Relaxed structures: P63/mmc WSe2(0001) on P63mc GaN(0001)A

4 cells of WSe2(0001) on 4 of GaN(0001)A, with [2-1-10] along [11-20]; the film is strained by −3.5% and −3.5% in the plane and +2.3% along its normal. The learned potential PET-MAD placed the film on the substrate, for up to three pairs of terminations. DFT then relaxed up to 6 Å on each side of the interface, with the rest of the substrate held and the rest of the film rigid, and the same atoms of each slab alone.

The interface (36 Ga, 36 N, 32 Se and 16 W atoms), relaxed in r2SCAN+rVV10:
120
Lattice="6.3647 0 0 -3.1824 5.512 0 0 0 61.44" pbc="T T F"
N 1.593 0.886 6.901
N -0.026 3.689 6.902
N 3.21 3.69 6.901
Ga -1.589 4.594 7.445
Ga 0.217 1.96 7.508
Ga 2.969 1.961 7.507
Ga 1.592 4.343 7.508
N -0.011 1.831 9.441
N 3.195 1.831 9.44
N 1.592 4.606 9.44
N -1.59 4.594 9.464
Ga 1.593 0.893 10.075
Ga 4.774 0.918 10.074
Ga -0.022 3.688 10.075
Ga 3.207 3.688 10.075
N 1.591 0.919 12.024
N 4.774 0.919 12.024
N 0 3.675 12.024
N 3.182 3.675 12.024
Ga 0 1.837 12.663
Ga 3.182 1.837 12.663
Ga -1.591 4.593 12.663
Ga 1.591 4.593 12.663
N 0 1.837 14.615
N 3.182 1.837 14.615
N -1.591 4.593 14.615
N 1.591 4.593 14.615
Ga 1.591 0.919 15.254
Ga 4.774 0.919 15.254
Ga 0 3.675 15.254
Ga 3.182 3.675 15.254
N 1.591 0.919 17.206
N 4.774 0.919 17.206
N 0 3.675 17.206
N 3.182 3.675 17.206
Ga 0 1.837 17.846
Ga 3.182 1.837 17.846
Ga -1.591 4.593 17.846
Ga 1.591 4.593 17.846
N 0 1.837 19.798
N 3.182 1.837 19.798
N -1.591 4.593 19.798
N 1.591 4.593 19.798
Ga 1.591 0.919 20.437
Ga 4.774 0.919 20.437
Ga 0 3.675 20.437
Ga 3.182 3.675 20.437
N 1.591 0.919 22.389
N 4.774 0.919 22.389
N 0 3.675 22.389
N 3.182 3.675 22.389
Ga 0 1.837 23.028
Ga 3.182 1.837 23.028
Ga -1.591 4.593 23.028
Ga 1.591 4.593 23.028
N 0.014 1.829 24.998
N 3.164 1.833 25.003
N -1.597 4.611 25.002
N 1.593 4.592 24.95
Ga 4.77 0.908 25.573
Ga 0.007 3.683 25.573
Ga 3.171 3.681 25.598
Ga 1.591 0.919 25.702
N 4.767 0.884 27.496
N 0.027 3.698 27.496
N 3.144 3.697 27.542
N 1.591 0.919 27.801
Ga -0.098 1.894 28.207
Ga 1.572 4.604 28.179
Ga 3.285 1.893 28.261
Ga -1.588 4.478 28.261
N -1.532 2.724 29.44
Se 0.181 5.409 30.721
Se 1.732 2.65 30.956
Se -3.019 5.446 30.957
Se -1.43 2.665 31.222
W 4.787 0.681 32.676
W 1.843 0.777 32.697
W 3.249 3.637 32.693
W 0.215 3.784 32.676
Se -1.433 2.667 34.308
Se 1.701 2.657 34.386
Se -3.04 5.47 34.385
Se 0.123 5.443 34.566
Se 0.047 1.819 37.841
Se 3.229 1.819 37.841
Se -1.545 4.575 37.841
Se 1.638 4.575 37.841
W 1.638 0.9 39.55
W 4.82 0.9 39.55
W 0.046 3.656 39.55
W 3.229 3.656 39.55
Se 0.046 1.819 41.259
Se 3.229 1.819 41.259
Se -1.545 4.575 41.259
Se 1.638 4.575 41.259
Se 1.633 0.893 44.531
Se 4.815 0.893 44.531
Se 0.042 3.649 44.531
Se 3.224 3.649 44.531
W 0.042 1.812 46.24
W 3.224 1.812 46.24
W -1.55 4.568 46.24
W 1.633 4.568 46.24
Se 1.633 0.894 47.949
Se 4.816 0.894 47.949
Se 0.042 3.65 47.949
Se 3.224 3.65 47.949
Se 0.055 1.813 51.293
Se 3.238 1.813 51.293
Se -1.536 4.569 51.293
Se 1.647 4.569 51.293
W 1.645 0.896 53
W 4.828 0.896 53
W 0.054 3.652 53
W 3.237 3.652 53
Se 0.056 1.817 54.712
Se 3.239 1.817 54.712
Se -1.535 4.573 54.712
Se 1.647 4.573 54.712

The strained slab of P63/mmc WSe2(0001) alone (32 Se and 16 W atoms), relaxed in r2SCAN+rVV10:
48
Lattice="6.3647 0 0 -3.1824 5.512 0 0 0 38.4" pbc="T T F"
Se 0.045 0.007 7.37
Se 3.227 0.007 7.37
Se -1.547 2.763 7.37
Se 1.636 2.763 7.371
W 1.637 0.925 9.078
W 4.819 0.926 9.078
W 0.045 3.682 9.078
W 3.228 3.682 9.078
Se 0.045 0.007 10.785
Se 3.228 0.007 10.785
Se -1.545 2.763 10.785
Se 1.636 2.763 10.785
Se 0.055 1.837 14.099
Se 3.237 1.837 14.099
Se -1.537 4.593 14.099
Se 1.646 4.593 14.099
W 1.646 0.918 15.808
W 4.828 0.918 15.808
W 0.054 3.674 15.808
W 3.237 3.674 15.808
Se 0.054 1.838 17.517
Se 3.237 1.838 17.517
Se -1.537 4.594 17.517
Se 1.646 4.594 17.517
Se 1.641 0.911 20.789
Se 4.823 0.911 20.789
Se 0.05 3.667 20.789
Se 3.232 3.667 20.789
W 0.05 1.83 22.498
W 3.232 1.83 22.498
W -1.542 4.586 22.498
W 1.641 4.586 22.498
Se 1.641 0.912 24.207
Se 4.824 0.912 24.207
Se 0.05 3.668 24.207
Se 3.233 3.668 24.207
Se 0.063 1.831 27.551
Se 3.246 1.831 27.551
Se -1.528 4.588 27.551
Se 1.655 4.588 27.551
W 1.653 0.914 29.258
W 4.836 0.914 29.258
W 0.062 3.67 29.258
W 3.245 3.67 29.258
Se 0.064 1.836 30.97
Se 3.247 1.836 30.97
Se -1.527 4.592 30.97
Se 1.655 4.592 30.97

The interface (36 Ga, 36 N, 32 Se and 16 W atoms), relaxed in r2SCAN+rVV10:
120
Lattice="6.3647 0 0 -3.1824 5.512 0 0 0 64" pbc="T T F"
Ga 3.207 3.675 7.358
N 3.183 3.672 9.29
N 1.587 0.918 9.437
N 4.774 0.918 9.436
N -0.002 3.671 9.438
Ga -0.001 1.836 9.831
Ga 3.182 1.805 9.882
Ga -1.565 4.608 9.883
Ga 1.565 4.607 9.88
N 0.001 1.837 11.895
N 3.183 1.847 11.891
N -1.599 4.588 11.891
N 1.6 4.588 11.89
Ga 1.589 0.92 12.463
Ga 4.778 0.92 12.463
Ga 0.001 3.671 12.463
Ga 3.183 3.675 12.487
N 1.591 0.919 14.447
N 4.774 0.919 14.447
N 0 3.675 14.447
N 3.182 3.675 14.447
Ga 0 1.837 15.086
Ga 3.182 1.837 15.086
Ga -1.591 4.593 15.086
Ga 1.591 4.593 15.086
N 0 1.837 17.038
N 3.182 1.837 17.038
N -1.591 4.593 17.038
N 1.591 4.593 17.038
Ga 1.591 0.919 17.677
Ga 4.774 0.919 17.677
Ga 0 3.675 17.677
Ga 3.182 3.675 17.677
N 1.591 0.919 19.629
N 4.774 0.919 19.629
N 0 3.675 19.629
N 3.182 3.675 19.629
Ga 0 1.837 20.268
Ga 3.182 1.837 20.268
Ga -1.591 4.593 20.268
Ga 1.591 4.593 20.268
N 0 1.837 22.221
N 3.182 1.837 22.221
N -1.591 4.593 22.221
N 1.591 4.593 22.221
Ga 1.591 0.919 22.86
Ga 4.774 0.919 22.86
Ga 0 3.675 22.86
Ga 3.182 3.675 22.86
N 1.591 0.919 24.812
N 4.774 0.919 24.812
N 0 3.675 24.812
N 3.182 3.675 24.812
Ga 0 1.837 25.451
Ga 3.182 1.837 25.451
Ga -1.591 4.593 25.451
Ga 1.591 4.593 25.451
N -0.006 1.838 27.411
N 3.186 1.839 27.411
N -1.593 4.585 27.412
N 1.589 4.592 27.382
Ga 1.59 0.916 27.959
Ga 4.772 0.88 28.072
Ga 0.031 3.691 28.073
Ga 3.148 3.691 28.075
N 1.59 0.913 30.001
N 4.772 0.906 30.011
N 0.005 3.674 30.012
N 3.17 3.676 30.012
Ga -0.039 1.854 30.324
Ga 3.22 1.857 30.322
Ga -1.595 4.542 30.323
Se -0.007 1.81 33.141
Se 3.178 1.81 33.141
Se -1.597 4.564 33.141
Se 1.586 4.565 33.072
W 1.585 0.891 34.838
W 4.768 0.872 34.829
W 0.01 3.656 34.829
W 3.161 3.656 34.829
Se -0.008 1.81 36.539
Se 3.18 1.81 36.539
Se -1.597 4.562 36.539
Se 1.586 4.565 36.553
Se 1.577 2.681 39.949
Se 4.76 2.681 39.949
Se -0.014 5.437 39.949
Se 3.168 5.437 39.949
W 1.577 0.844 41.658
W 4.759 0.844 41.658
W -0.014 3.6 41.658
W 3.168 3.6 41.658
Se 1.578 2.682 43.367
Se 4.76 2.682 43.367
Se -0.014 5.438 43.367
Se 3.169 5.438 43.367
Se 1.569 0.844 46.638
Se 4.751 0.844 46.638
Se -0.022 3.6 46.638
Se 3.16 3.6 46.638
W 1.569 2.682 48.348
W 4.751 2.682 48.348
W -0.022 5.438 48.348
W 3.16 5.438 48.348
Se 1.569 0.844 50.057
Se 4.752 0.844 50.057
Se -0.022 3.6 50.057
Se 3.161 3.6 50.057
Se 1.577 2.671 53.401
Se 4.759 2.671 53.401
Se -0.014 5.427 53.401
Se 3.168 5.427 53.401
W 1.577 0.835 55.108
W 4.76 0.835 55.108
W -0.014 3.591 55.108
W 3.168 3.591 55.108
Se 1.581 2.672 56.82
Se 4.763 2.672 56.82
Se -0.01 5.428 56.82
Se 3.172 5.428 56.82
